Relaxed surfaces of MgLiSb (F-43m)

Miller indices refer to the conventional cell with roughly a = 6.7 Å. A slab's termination, or an adsorbate's site, needn't be the most stable one. Unless it was free, the lattice is the bulk crystal's, which may come from another functional.

A (111) slab (4 Li, 4 Mg and 4 Sb atoms), relaxed in r2SCAN with the first 6 atoms held:
12
Lattice="4.6899 0 0 -2.3449 4.0616 0 0 0 27.7224" pbc="T T F"
Li 2.345 1.354 10.989
Sb 0 0 11.947
Mg 0 2.708 12.904
Li 0 0 14.819
Sb 0 2.708 15.776
Mg 2.345 1.354 16.733
Li 0 2.708 7.321
Sb 2.345 1.354 8.123
Mg 0 0 9.008
Li 0 2.708 18.533
Sb 2.345 1.354 19.735
Mg 0 0 20.255

A (110) slab (7 Li, 7 Mg and 7 Sb atoms), relaxed in r2SCAN:
21
Lattice="4.6899 0 0 0 6.6325 0 0 0 28.3896" pbc="T T F"
Sb 2.345 1.695 7.065
Li 0 3.271 7.15
Mg 0 0.325 7.566
Mg 2.345 3.224 9.452
Sb 0 4.922 9.49
Li 2.345 6.603 9.516
Sb 2.345 1.631 11.857
Li 0 3.275 11.857
Mg 0 6.606 11.85
Mg 2.345 3.283 14.195
Sb 0 4.945 14.195
Li 2.345 6.606 14.195
Sb 2.345 1.631 16.532
Li 0 3.275 16.533
Mg 0 6.606 16.539
Mg 2.345 3.224 18.937
Sb 0 4.922 18.9
Li 2.345 6.603 18.874
Mg 0 0.325 20.824
Li 0 3.271 21.24
Sb 2.345 1.695 21.325

A (331) slab (10 Li, 10 Mg and 10 Sb atoms), relaxed in r2SCAN with the first 12 atoms held:
30
Lattice="4.6899 0 0 2.3449 10.2214 0 0 0 28.7752" pbc="T T F"
Li 4.69 4.304 11.725
Sb 2.345 2.69 12.105
Mg 4.69 1.076 12.486
Li 2.345 8.069 13.246
Sb 4.69 6.456 13.627
Mg 2.345 4.842 14.007
Li 2.345 1.614 14.768
Sb 0 0 15.148
Mg 4.69 8.607 15.529
Li 4.69 5.38 16.29
Sb 2.345 3.766 16.67
Mg 4.69 2.152 17.05
Li 4.69 3.339 7.161
Sb 2.345 1.693 7.448
Mg 4.69 0.48 8.216
Li 2.345 6.834 8.812
Sb 4.69 5.395 9.055
Mg 2.345 3.758 9.405
Li 2.345 0.572 10.177
Sb 2.345 9.134 10.582
Mg 4.69 7.5 10.904
Li 2.345 9.066 17.715
Sb 4.69 7.502 18.261
Mg 2.345 5.844 18.658
Li 2.345 2.809 19.324
Mg 4.69 9.872 19.668
Sb 4.69 1.081 19.779
Li 4.69 6.387 20.885
Mg 4.69 3.43 21.289
Sb 2.345 4.909 21.36

A (211) slab (20 Li, 20 Mg and 20 Sb atoms), relaxed in r2SCAN with the first 18 atoms held:
60
Lattice="9.3798 0 0 4.6899 11.4878 0 0 0 27.8585" pbc="T T F"
Mg 4.69 3.829 12.575
Mg 9.38 3.829 12.575
Sb 4.69 6.701 12.575
Sb 9.38 6.701 12.575
Li 4.69 9.573 12.575
Li 9.38 9.573 12.575
Li 2.345 1.915 13.929
Li 7.035 1.915 13.929
Mg 7.035 7.659 13.929
Mg 11.725 7.659 13.929
Sb 7.035 10.53 13.929
Sb 11.725 10.53 13.929
Mg 0 0 15.283
Mg 4.69 0 15.283
Sb 4.69 2.872 15.283
Sb 9.38 2.872 15.283
Li 4.69 5.744 15.283
Li 9.38 5.744 15.283
Sb 9.38 3.057 6.822
Li 9.38 5.998 7.026
Mg 9.38 0.555 7.611
Sb 7.065 6.704 8.422
Sb 11.695 6.704 8.422
Mg 1.851 4.021 8.658
Mg 7.528 4.021 8.658
Li 7.131 9.377 8.719
Li 11.628 9.377 8.719
Mg 4.69 7.409 9.697
Mg 9.38 7.576 9.842
Sb 4.69 10.443 9.796
Sb 9.38 10.519 9.82
Li 4.69 1.758 10.027
Li 9.38 1.875 10.151
Sb 2.371 2.847 11.191
Sb 7.009 2.847 11.191
Li 7.042 5.852 11.175
Li 11.718 5.852 11.175
Mg 7.093 11.439 11.201
Mg 11.667 11.439 11.201
Li 6.94 9.537 16.602
Li 11.819 9.537 16.602
Mg 2.355 3.781 16.709
Mg 7.025 3.781 16.709
Sb 7.023 6.686 16.652
Sb 11.737 6.686 16.652
Mg 9.38 7.837 17.495
Li 4.69 2.124 18.026
Sb 9.38 10.53 18.006
Sb 4.69 10.511 18.077
Li 9.38 2.292 18.201
Mg 4.69 7.538 18.155
Mg 2.364 0.331 18.832
Mg 7.016 0.331 18.832
Sb 2.316 2.964 19.431
Sb 7.064 2.964 19.431
Li 2.463 5.76 19.439
Li 6.917 5.76 19.439
Mg 4.69 4.029 20.355
Li 4.69 9.285 20.601
Sb 4.69 6.711 20.81
